Relaxed point defects in TiV2O7 (Pa-3)

Each is one defect in a periodic cell, named by the atoms that it adds and removes. Nearby atoms may have rearranged, and its site needn't be the most stable one. Unless it was free, the lattice is the bulk crystal's, which may come from another functional.

One O vacancy (O55Ti8V16, charge +2), loosely relaxed in r2SCAN:
79
Lattice="8.5662 8.5662 0 8.5662 0 -8.5662 0 8.5662 -8.5662" pbc="T T T"
O 9.483 7.968 -15.529
O 12.121 12.283 -15.479
V 9.547 7.631 -13.869
V 11.788 11.91 -13.869
O 9.067 6.045 -13.571
O 10.098 12.058 -13.575
O 12.318 10.337 -13.525
O 11.116 7.869 -13.312
O 8.431 8.762 -13.046
Ti 12.839 8.606 -12.809
O 12.621 13.074 -12.838
O 5.861 9.663 -12.427
O 15.392 13.496 -12.448
O 5.032 7.02 -11.966
V 7.472 9.732 -11.975
O 8.043 11.34 -11.977
V 13.848 13.91 -11.87
O 9.679 14.063 -11.62
O 9.248 4.834 -11.164
O 3.422 9.114 -11.218
O 12.051 9.093 -11.099
O 7.598 9.076 -10.376
O 13.683 13.407 -10.258
O 16.282 9.343 -10.108
V 9.653 14.042 -9.781
V 9.523 5.27 -9.562
V 3.313 9.57 -9.585
V 11.801 9.618 -9.515
O 3.865 11.152 -9.395
O 12.065 11.298 -9.446
O 9.098 15.563 -9.434
O 9.08 6.894 -9.286
O 11.213 13.893 -9.197
O 11.144 5.006 -9.148
O 1.693 9.457 -9.075
O 10.209 9.249 -8.998
O 8.641 12.843 -9.018
Ti 8.409 8.633 -8.823
O 4.352 8.477 -8.646
Ti 12.821 12.873 -8.612
Ti 8.585 0.112 -8.496
O 8.481 4.245 -8.543
O 12.951 8.785 -8.482
O 5.858 3.275 -8.179
O 6.054 12.159 -8.077
O 15.519 7.745 -7.995
O 13.335 6.029 -7.85
O 8.067 10.277 -7.875
O 7.013 7.801 -7.847
V 7.691 11.934 -7.758
O 4.959 5.892 -7.727
V 7.429 3.249 -7.584
V 13.889 7.605 -7.558
O 8.031 1.67 -7.542
V 5.339 7.539 -7.533
O 3.439 3.768 -6.949
O 8.028 12.447 -6.186
O 4.989 8.049 -5.964
O 7.406 3.825 -5.95
O 13.694 7.979 -5.913
O 9.052 6.001 -5.487
V 3.33 3.252 -5.332
O 12.139 10.123 -5.214
O 1.792 3.622 -4.76
O 11.234 7.449 -4.675
Ti 8.435 4.285 -4.517
O 4.535 4.133 -4.379
Ti 8.576 12.852 -4.354
Ti 12.837 8.585 -4.308
V 9.711 6.901 -4.246
O 8.676 8.261 -3.898
O 7.045 5.284 -3.661
O 6.008 9.291 -3.721
O 8.126 11.072 -3.699
O 4.751 6.851 -3.538
V 5.356 5.293 -3.324
V 7.609 9.531 -3.221
O 5.104 4.834 -1.722
Ti 4.306 4.311 -0.04

One O vacancy (O55Ti8V16), loosely relaxed in r2SCAN:
79
Lattice="8.5662 8.5662 0 8.5662 0 -8.5662 0 8.5662 -8.5662" pbc="T T T"
O 12.083 12.245 -15.562
O 9.454 8.08 -15.453
V 9.561 7.541 -13.853
V 11.835 11.9 -13.922
O 9.115 5.916 -13.757
O 12.138 10.252 -13.632
O 10.228 12.304 -13.51
O 11.163 7.7 -13.347
O 12.918 12.857 -12.91
O 8.493 8.519 -12.808
Ti 12.793 8.62 -12.83
Ti 8.521 12.767 -12.774
Ti 12.788 17.07 -12.836
O 15.529 13.677 -12.283
O 5.884 9.389 -12.225
O 8.022 11.196 -11.991
O 13.419 15.467 -11.963
V 7.501 9.534 -11.781
V 13.902 13.848 -11.832
O 9.473 4.827 -11.252
O 9.433 13.64 -11.332
O 3.334 9.056 -11.208
O 11.926 9.087 -11.151
O 7.714 9.1 -10.175
O 13.705 13.348 -10.225
O 16.212 9.211 -10.121
V 9.644 5.285 -9.635
V 3.225 9.61 -9.61
V 9.587 13.934 -9.643
O 9.107 6.885 -9.45
V 11.82 9.547 -9.527
O 3.769 11.214 -9.538
O 12.265 11.178 -9.379
O 9.12 15.529 -9.347
O 11.274 5.156 -9.174
O 11.196 13.713 -9.175
O 1.607 9.529 -9.105
O 10.236 9.308 -8.964
O 8.591 12.797 -8.715
O 8.638 4.223 -8.644
O 12.907 8.545 -8.563
O 4.218 8.59 -8.57
Ti 4.355 12.834 -8.648
Ti 12.837 12.845 -8.571
Ti 8.557 0.083 -8.512
Ti 8.557 8.472 -8.495
O 5.992 11.925 -8.097
O 5.964 3.505 -8.007
O 6.844 7.707 -8.042
O 15.521 7.741 -7.923
O 13.485 5.889 -7.745
O 4.748 5.955 -7.696
O 8.084 10.166 -7.682
O 8.011 1.699 -7.574
V 7.607 11.796 -7.614
V 7.582 3.338 -7.541
V 13.895 7.517 -7.522
V 5.23 7.568 -7.539
O 3.453 3.696 -6.922
O 9.22 7.692 -6.828
O 7.797 3.993 -5.978
O 7.761 12.328 -6.014
O 13.661 7.952 -5.898
O 5.073 8.082 -5.93
V 3.319 3.243 -5.295
V 9.51 7.446 -5.177
O 3.72 1.595 -5.125
O 1.714 3.46 -4.835
O 11.151 7.566 -4.801
O 4.407 4.258 -4.326
Ti 8.581 12.823 -4.319
O 8.468 8.437 -4.156
O 7.01 5.318 -3.839
O 5.861 9.485 -3.691
O 8.067 11.147 -3.51
O 4.812 6.937 -3.448
V 5.372 5.354 -3.319
V 7.491 9.574 -3.215
O 5.255 4.847 -1.704

One O vacancy (O55Ti8V16, charge +1, atomic moments summing to 0.8 μB), loosely relaxed in r2SCAN:
79
Lattice="8.5662 8.5662 0 8.5662 0 -8.5662 0 8.5662 -8.5662" pbc="T T T"
O 9.498 8.101 -15.465
O 12.067 12.245 -15.545
V 9.59 7.525 -13.877
V 11.824 11.885 -13.915
O 9.12 5.906 -13.806
O 12.117 10.24 -13.634
O 10.214 12.286 -13.485
O 11.174 7.67 -13.325
O 12.909 12.848 -12.918
O 8.501 8.487 -12.838
Ti 12.798 8.61 -12.825
Ti 12.822 17.095 -12.839
Ti 8.503 12.677 -12.737
O 15.52 13.69 -12.316
O 5.91 9.389 -12.234
O 13.413 15.465 -11.97
O 8.047 11.152 -11.913
V 7.524 9.482 -11.793
V 13.897 13.846 -11.843
O 9.411 13.669 -11.375
O 9.456 4.858 -11.268
O 3.364 9.073 -11.208
O 11.937 9.093 -11.15
O 7.708 9.022 -10.197
O 13.713 13.338 -10.238
O 16.183 9.225 -10.107
V 9.586 13.945 -9.676
V 9.635 5.271 -9.639
V 3.227 9.618 -9.611
V 11.83 9.54 -9.524
O 3.767 11.221 -9.526
O 9.103 6.863 -9.397
O 12.278 11.171 -9.359
O 9.151 15.547 -9.366
O 11.263 5.14 -9.175
O 11.19 13.686 -9.212
O 1.6 9.536 -9.125
O 10.239 9.302 -8.983
O 8.57 12.837 -8.747
O 8.639 4.193 -8.647
O 12.923 8.539 -8.566
O 4.224 8.607 -8.562
Ti 12.838 12.844 -8.578
Ti 8.571 0.073 -8.509
Ti 8.551 8.485 -8.508
O 5.983 11.94 -8.089
O 5.966 3.523 -7.989
O 6.851 7.718 -8.006
O 15.542 7.709 -7.924
O 13.47 5.891 -7.735
O 4.738 5.968 -7.724
O 8.081 10.19 -7.737
O 7.982 1.684 -7.579
V 7.606 11.82 -7.637
V 7.584 3.326 -7.533
V 13.91 7.515 -7.522
V 5.227 7.575 -7.538
O 3.445 3.721 -6.911
O 9.259 7.779 -6.824
O 7.813 3.946 -5.95
O 7.773 12.317 -6.027
O 13.679 7.961 -5.901
O 5.056 8.072 -5.921
V 3.305 3.25 -5.293
V 9.537 7.583 -5.174
O 3.734 1.605 -5.127
O 1.69 3.427 -4.83
O 11.175 7.598 -4.789
O 4.357 4.274 -4.299
Ti 8.583 12.843 -4.34
O 8.441 8.437 -4.102
O 6.989 5.247 -3.842
O 5.849 9.494 -3.685
O 8.036 11.173 -3.489
O 4.835 6.939 -3.436
V 5.363 5.346 -3.311
V 7.466 9.613 -3.182
O 5.247 4.845 -1.697
Ti 4.347 4.276 -0.073
